Relaxed point defects in Tb2Ge2O7 (Fd-3m)

Each is one defect in a periodic cell, named by the atoms that it adds and removes. Nearby atoms may have rearranged, and its site needn't be the most stable one. Unless it was free, the lattice is the bulk crystal's, which may come from another functional.

One O vacancy (Ge16O55Tb16, charge +2), loosely relaxed in r2SCAN+rVV10:
87
Lattice="0 9.9204 0 -9.9204 0 0 0 0 9.9204" pbc="T T T"
Ge -0.012 0.005 0.005
O -6.201 3.603 0.79
O -1.237 8.675 0.763
O -3.798 1.241 1.237
O -0.776 1.238 1.238
O -8.651 3.2 1.227
O -3.723 4.215 1.249
O -8.682 6.198 1.238
O -5.739 6.198 1.239
O -1.718 6.199 1.238
O -3.722 8.182 1.227
O -8.651 9.198 1.25
O -1.239 3.723 1.713
O -6.2 8.797 1.686
Tb -2.493 0.004 2.471
Ge -0.014 2.472 2.47
Tb -7.45 4.95 2.497
Ge -2.468 4.977 2.478
Ge -4.953 7.439 2.479
Tb -0.04 7.404 2.487
Tb -4.802 2.577 2.579
Ge -7.505 9.767 2.631
O -8.65 1.23 3.196
O -3.724 6.198 3.239
O -6.2 0.789 3.601
O -1.238 1.713 3.721
O -9.172 3.703 3.701
O -6.191 3.727 3.727
O -3.209 3.732 3.731
O -1.235 5.72 3.715
O -6.219 6.714 3.698
O -4.21 8.691 3.706
O -1.253 8.687 3.711
O -8.266 8.621 3.778
O -3.723 1.25 4.214
O -8.669 6.176 4.208
Tb -7.45 2.496 4.952
Ge -2.468 2.479 4.977
Ge -9.918 4.959 4.957
Tb -4.97 4.971 4.971
Ge -7.446 7.411 4.988
Tb -2.479 7.437 4.96
Ge -4.951 9.918 4.959
Tb -0.038 9.912 4.996
O -1.235 3.716 5.718
O -6.218 8.7 5.684
O -8.682 1.241 6.199
O -5.738 1.238 6.198
O -1.718 1.238 6.198
O -3.723 3.24 6.198
O -8.669 4.21 6.174
O -6.651 6.2 6.198
O -3.715 6.197 6.198
O -0.759 6.199 6.199
O -8.668 8.189 6.223
O -3.722 9.157 6.199
O -6.219 3.699 6.713
O -1.235 8.681 6.676
Ge -4.953 2.48 7.439
Tb -0.042 2.489 7.401
Ge -7.446 4.989 7.409
Tb -2.478 4.958 7.439
Ge -9.918 7.439 7.439
Tb -4.97 7.425 7.424
Tb -7.452 9.904 7.446
Ge -2.466 9.918 7.42
O -3.722 1.227 8.181
O -8.668 6.223 8.188
O -8.265 3.777 8.619
O -1.235 0.764 8.673
O -4.21 3.707 8.69
O -1.252 3.711 8.685
O -6.219 5.684 8.698
O -1.235 6.678 8.68
O -9.17 8.695 8.694
O -6.192 8.67 8.668
O -3.209 8.665 8.664
O -6.199 1.688 8.795
O -8.646 1.247 9.203
O -3.722 6.2 9.156
Ge -7.505 2.631 9.766
Tb -4.799 9.819 9.817
Tb -2.489 2.475 9.919
Ge -4.952 4.96 9.917
Tb -0.041 4.993 9.908
Tb -7.45 7.447 9.901
Ge -2.467 7.421 9.917

One O vacancy (Ge16O55Tb16, charge -2), loosely relaxed in r2SCAN+rVV10:
87
Lattice="0 9.9204 0 -9.9204 0 0 0 0 9.9204" pbc="T T T"
Tb -2.485 2.468 0.01
Tb -9.882 4.917 0.011
Ge -4.957 4.952 0.023
Tb -7.443 7.461 0.018
Ge -7.408 2.33 0.148
O -1.306 8.696 0.723
O -6.104 3.758 0.877
O -8.794 9.016 1.14
O -3.807 1.24 1.238
O -0.752 1.239 1.239
O -3.668 4.23 1.24
O -8.675 6.2 1.237
O -5.712 6.197 1.238
O -1.693 6.198 1.237
O -3.664 8.171 1.237
O -8.794 3.386 1.333
O -6.1 8.64 1.584
O -1.309 3.701 1.753
Ge -7.417 0.15 2.329
Ge -4.957 7.45 2.448
Tb -2.486 0.01 2.468
Ge -0.036 2.525 2.522
Tb -7.443 4.939 2.457
Ge -2.472 4.99 2.488
Tb -9.884 7.483 2.464
Tb -4.864 2.57 2.57
O -3.725 6.215 3.241
O -8.796 1.337 3.383
O -1.307 1.754 3.702
O -6.212 3.749 3.746
O -1.256 5.734 3.736
O -6.196 6.703 3.713
O -8.202 8.702 3.695
O -4.202 8.7 3.697
O -1.253 8.697 3.701
O -6.102 0.888 3.763
O -9.192 3.769 3.768
O -3.261 3.753 3.752
O -3.666 1.239 4.228
O -8.687 6.217 4.2
Tb -9.884 0.012 4.916
Tb -7.441 2.457 4.937
Ge -7.453 7.471 4.925
Tb -2.481 7.454 4.943
Ge -4.957 0.025 4.951
Ge -2.472 2.489 4.99
Ge -9.917 4.974 4.974
Tb -5.006 4.987 4.984
O -1.256 3.738 5.734
O -6.196 8.681 5.697
O -8.675 1.239 6.198
O -5.71 1.235 6.204
O -1.693 1.24 6.2
O -3.725 3.241 6.213
O -8.689 4.199 6.22
O -6.692 6.197 6.197
O -3.704 6.198 6.197
O -0.767 6.198 6.198
O -8.687 8.195 6.179
O -3.724 9.154 6.184
O -6.194 3.715 6.7
O -1.256 8.66 6.663
Ge -4.956 2.45 7.448
Ge -9.916 7.421 7.421
Tb -5.005 7.411 7.409
Ge -2.471 9.908 7.408
Tb -7.444 0.019 7.458
Tb -9.882 2.464 7.481
Ge -7.452 4.924 7.471
Tb -2.48 4.943 7.453
O -3.667 1.236 8.169
O -8.688 6.176 8.195
O -6.104 1.598 8.643
O -9.193 8.629 8.628
O -6.21 8.65 8.647
O -3.26 8.644 8.645
O -1.308 0.724 8.697
O -8.195 3.693 8.705
O -4.198 3.7 8.697
O -1.251 3.701 8.696
O -6.194 5.698 8.679
O -1.256 6.662 8.658
O -8.793 1.143 9.014
O -3.724 6.186 9.155
Tb -4.861 9.828 9.827
Ge -2.47 7.408 9.908
Ge -0.034 9.875 9.873

One O vacancy (Ge16O55Tb16, charge -1, atomic moments summing to 0.9 μB), loosely relaxed in r2SCAN+rVV10:
87
Lattice="0 9.9204 0 -9.9204 0 0 0 0 9.9204" pbc="T T T"
Tb -2.491 2.469 0.009
Tb -9.888 4.929 0.009
Ge -4.962 4.949 0.015
Tb -7.444 7.457 0.01
Ge -7.423 2.346 0.131
O -1.281 8.687 0.734
O -6.14 3.715 0.843
O -3.796 1.242 1.237
O -0.766 1.239 1.24
O -3.687 4.224 1.246
O -8.674 6.2 1.238
O -5.723 6.2 1.238
O -1.698 6.2 1.238
O -3.686 8.178 1.231
O -8.752 9.082 1.183
O -8.75 3.316 1.292
O -6.141 8.685 1.628
O -1.282 3.712 1.742
Ge -7.427 0.131 2.346
Tb -2.494 0.013 2.466
Ge -0.027 2.507 2.505
Tb -7.443 4.943 2.467
Ge -2.47 4.99 2.486
Tb -9.888 7.471 2.466
Ge -4.963 7.454 2.458
Tb -4.855 2.558 2.557
O -3.725 6.213 3.238
O -8.752 1.295 3.315
O -6.141 0.846 3.713
O -1.282 1.745 3.711
O -6.202 3.74 3.739
O -3.246 3.746 3.744
O -9.179 3.752 3.749
O -1.247 5.733 3.73
O -6.198 6.698 3.711
O -8.183 8.716 3.682
O -4.203 8.698 3.7
O -1.248 8.696 3.704
O -3.687 1.247 4.221
O -8.686 6.22 4.197
Tb -9.887 0.014 4.929
Ge -4.963 0.017 4.946
Tb -7.443 2.467 4.942
Tb -2.481 7.449 4.949
Ge -7.446 7.47 4.927
Ge -2.471 2.488 4.989
Ge -9.916 4.97 4.969
Tb -4.996 4.989 4.986
O -1.247 3.733 5.731
O -6.199 8.685 5.702
O -8.674 1.24 6.199
O -5.723 1.238 6.199
O -1.698 1.24 6.199
O -3.725 3.24 6.211
O -8.686 4.198 6.22
O -6.691 6.2 6.198
O -3.704 6.199 6.198
O -0.759 6.199 6.198
O -8.685 8.2 6.177
O -3.724 9.158 6.187
O -6.197 3.714 6.696
O -1.247 8.667 6.666
Tb -2.48 4.95 7.448
Ge -9.915 7.428 7.427
Tb -4.996 7.412 7.409
Ge -2.47 9.912 7.409
Tb -7.445 0.012 7.453
Tb -9.887 2.467 7.469
Ge -4.962 2.461 7.451
Ge -7.445 4.928 7.469
O -3.686 1.231 8.175
O -8.686 6.178 8.199
O -9.18 8.649 8.646
O -1.281 0.735 8.687
O -6.141 1.633 8.683
O -8.179 3.683 8.715
O -4.202 3.703 8.695
O -1.246 3.705 8.693
O -6.197 5.703 8.683
O -1.247 6.666 8.665
O -6.202 8.659 8.656
O -3.246 8.654 8.652
O -8.75 1.185 9.083
O -3.724 6.189 9.158
Tb -4.854 9.843 9.84
Ge -2.469 7.411 9.91
Ge -0.027 9.894 9.893

One O vacancy (Ge16O55Tb16), relaxed in r2SCAN+rVV10:
87
Lattice="0 9.9204 0 -9.9204 0 0 0 0 9.9204" pbc="T T T"
Tb -4.96 0.003 0.004
Ge -7.442 2.479 0.001
Tb -2.485 2.48 0.005
Tb -9.917 4.96 0.004
Ge -4.959 4.961 0.001
Tb -7.44 7.435 0.006
O -6.2 3.72 0.773
O -1.24 8.68 0.759
O -6.686 1.24 1.24
O -0.761 1.239 1.24
O -8.68 3.235 1.24
O -3.72 4.205 1.24
O -5.715 6.201 1.24
O -1.719 6.201 1.24
O -3.719 8.201 1.24
O -8.681 9.159 1.24
O -3.741 1.258 1.26
O -8.663 6.18 1.26
O -1.24 3.72 1.726
O -6.2 8.68 1.726
Ge -7.441 0.001 2.479
Tb -2.485 0.004 2.48
Ge -9.919 2.479 2.479
Tb -4.981 2.502 2.5
Tb -7.418 4.94 2.5
Ge -2.481 4.961 2.479
Tb -9.917 7.436 2.48
Ge -4.959 7.439 2.479
O -8.681 1.239 3.235
O -3.72 6.201 3.236
O -6.2 0.773 3.72
O -1.24 1.726 3.72
O -9.146 3.721 3.72
O -3.254 3.72 3.72
O -1.24 5.714 3.72
O -6.2 6.666 3.72
O -8.194 8.68 3.72
O -4.206 8.68 3.72
O -1.241 8.68 3.722
O -3.72 1.24 4.206
O -8.68 6.201 4.206
Tb -7.418 2.501 4.94
Tb -4.982 4.939 4.938
Tb -9.915 0.006 4.958
Ge -4.958 0.002 4.961
Ge -2.482 2.479 4.962
Ge -9.919 4.962 4.961
Ge -7.441 7.439 4.962
Tb -2.486 7.435 4.96
O -1.24 3.72 5.714
O -6.2 8.68 5.714
O -5.715 1.239 6.202
O -1.719 1.24 6.201
O -8.662 1.258 6.182
O -3.72 3.235 6.201
O -8.681 4.205 6.202
O -6.685 6.201 6.201
O -3.741 6.18 6.182
O -0.761 6.2 6.202
O -8.68 8.201 6.201
O -3.72 9.159 6.201
O -6.2 3.72 6.666
O -1.239 8.681 6.681
Tb -7.439 0.006 7.435
Ge -2.478 -0.001 7.441
Tb -9.915 2.482 7.435
Ge -4.959 2.479 7.439
Ge -7.441 4.962 7.439
Tb -2.485 4.96 7.437
Tb -4.959 7.436 7.437
Ge -0.001 7.442 7.441
O -3.72 1.239 8.202
O -8.681 6.201 8.201
O -1.239 0.759 8.679
O -6.2 1.726 8.68
O -8.194 3.72 8.68
O -4.206 3.72 8.68
O -1.241 3.719 8.681
O -6.2 5.714 8.68
O -1.24 6.682 8.68
O -9.161 8.681 8.679
O -6.202 8.679 8.681
O -3.238 8.68 8.68
O -8.681 1.24 9.159
O -3.72 6.2 9.16
Ge -2.479 7.442 9.919
Ge -0.001 9.919 9.918

One O vacancy (Ge16O55Tb16, charge +1, atomic moments summing to 0.7 μB), relaxed in r2SCAN+rVV10:
87
Lattice="0 9.9204 0 -9.9204 0 0 0 0 9.9204" pbc="T T T"
Ge -7.445 2.473 -0.001
Ge -4.959 4.957 0
O -6.202 3.715 0.802
O -1.242 8.675 0.759
O -6.684 1.239 1.243
O -0.764 1.235 1.238
O -8.678 3.234 1.242
O -3.726 4.196 1.242
O -5.722 6.192 1.242
O -1.72 6.196 1.238
O -3.722 8.197 1.238
O -8.683 9.153 1.238
O -3.755 1.267 1.27
O -8.651 6.162 1.27
O -1.242 3.715 1.73
O -6.203 8.675 1.73
Tb -4.959 2.471 2.474
Ge -0.001 2.473 2.476
Tb -7.446 4.959 2.474
Ge -2.483 4.958 2.476
Ge -4.96 7.435 2.476
Tb -0.004 7.436 2.477
Ge -7.445 9.917 2.476
Tb -2.482 9.914 2.476
O -8.68 1.238 3.238
O -3.726 6.192 3.237
O -6.202 0.799 3.718
O -1.243 1.727 3.718
O -9.118 3.715 3.718
O -3.288 3.715 3.718
O -1.241 5.703 3.718
O -6.202 6.629 3.717
O -8.191 8.675 3.718
O -4.214 8.676 3.718
O -1.243 8.675 3.719
O -3.726 1.239 4.2
O -8.678 6.191 4.2
Tb -7.448 2.472 4.962
Ge -2.483 2.473 4.961
Tb -4.958 4.959 4.962
Ge 0 4.958 4.961
Ge -7.444 7.434 4.96
Tb -2.481 7.436 4.961
Ge -4.959 9.917 4.961
Tb -0.003 9.914 4.96
O -1.242 3.715 5.706
O -6.202 8.675 5.706
O -5.722 1.238 6.196
O -1.72 1.235 6.199
O -8.651 1.266 6.167
O -3.726 3.234 6.195
O -8.679 4.196 6.196
O -6.683 6.191 6.194
O -3.755 6.162 6.166
O -0.764 6.195 6.199
O -8.682 8.197 6.198
O -3.722 9.153 6.199
O -6.202 3.715 6.631
O -1.242 8.675 6.679
Ge -4.96 2.473 7.437
Tb -0.004 2.473 7.44
Ge -7.444 4.958 7.437
Tb -2.481 4.957 7.439
Tb -4.961 7.436 7.44
Ge -0.003 7.437 7.44
Tb -7.444 9.914 7.439
Ge -2.481 9.914 7.44
O -3.722 1.235 8.2
O -8.683 6.195 8.2
O -1.242 0.755 8.678
O -6.203 1.726 8.678
O -8.19 3.715 8.678
O -4.214 3.716 8.678
O -1.243 3.715 8.679
O -6.201 5.703 8.678
O -1.243 6.675 8.678
O -9.162 8.676 8.678
O -6.203 8.675 8.679
O -3.243 8.675 8.678
O -8.683 1.235 9.156
O -3.722 6.195 9.157
Tb -2.481 2.474 9.917
Tb -0.003 4.957 9.917
Tb -7.444 7.436 9.917
Ge -2.481 7.437 9.917
Tb -4.961 9.914 9.917
Ge -0.003 9.914 9.917
